Relaxed surfaces of MgBi2O4 (P42/mbc)

Miller indices refer to the conventional cell with roughly a = 8.6 Å, c = 6.1 Å. A slab's termination, or an adsorbate's site, needn't be the most stable one. Unless it was free, the lattice is the bulk crystal's, which may come from another functional.

A (110) slab (16 Bi, 8 Mg and 32 O atoms), relaxed in r2SCAN:
56
Lattice="6.1845 0 0 0 12.0966 0 0 0 28.4201" pbc="T T F"
O 1.546 3.024 7.192
O 4.638 3.024 7.192
Bi 0 2.065 8.158
Bi 3.092 3.983 8.158
O 3.092 2.745 9.819
O 0 3.303 9.819
Bi 3.092 0.076 10.029
Bi 0 5.972 10.029
O 3.092 7.75 10.859
O 0 10.395 10.859
O 1.562 0.919 11.194
O 4.622 0.919 11.194
Mg 1.546 3.024 11.17
Mg 4.638 3.024 11.17
O 1.53 5.129 11.194
O 4.655 5.129 11.194
O 0 7.714 11.161
Mg 1.546 9.072 11.219
Mg 4.638 9.072 11.219
O 3.092 10.431 11.161
Bi 3.092 6.16 12.144
Bi 0 11.985 12.144
O 0 2.742 12.584
O 3.092 3.306 12.584
O 1.546 9.072 13.271
O 4.638 9.072 13.271
Bi 3.092 2.007 14.131
Bi 0 4.041 14.131
Bi 0 8.056 14.289
Bi 3.092 10.089 14.289
O 1.546 3.024 15.15
O 4.638 3.024 15.15
O 3.092 8.79 15.836
O 0 9.355 15.836
Bi 0 0.111 16.276
Bi 3.092 5.937 16.276
Mg 1.546 3.024 17.201
Mg 4.638 3.024 17.201
O 1.53 6.967 17.226
O 4.655 6.967 17.226
O 1.562 11.178 17.226
O 4.622 11.178 17.226
O 3.092 1.665 17.259
O 0 4.383 17.259
Mg 1.546 9.072 17.25
Mg 4.638 9.072 17.25
O 0 1.702 17.561
O 3.092 4.346 17.561
Bi 0 6.124 18.392
Bi 3.092 12.021 18.392
O 0 8.794 18.601
O 3.092 9.351 18.601
Bi 3.092 8.113 20.262
Bi 0 10.032 20.262
O 1.546 9.072 21.228
O 4.638 9.072 21.228
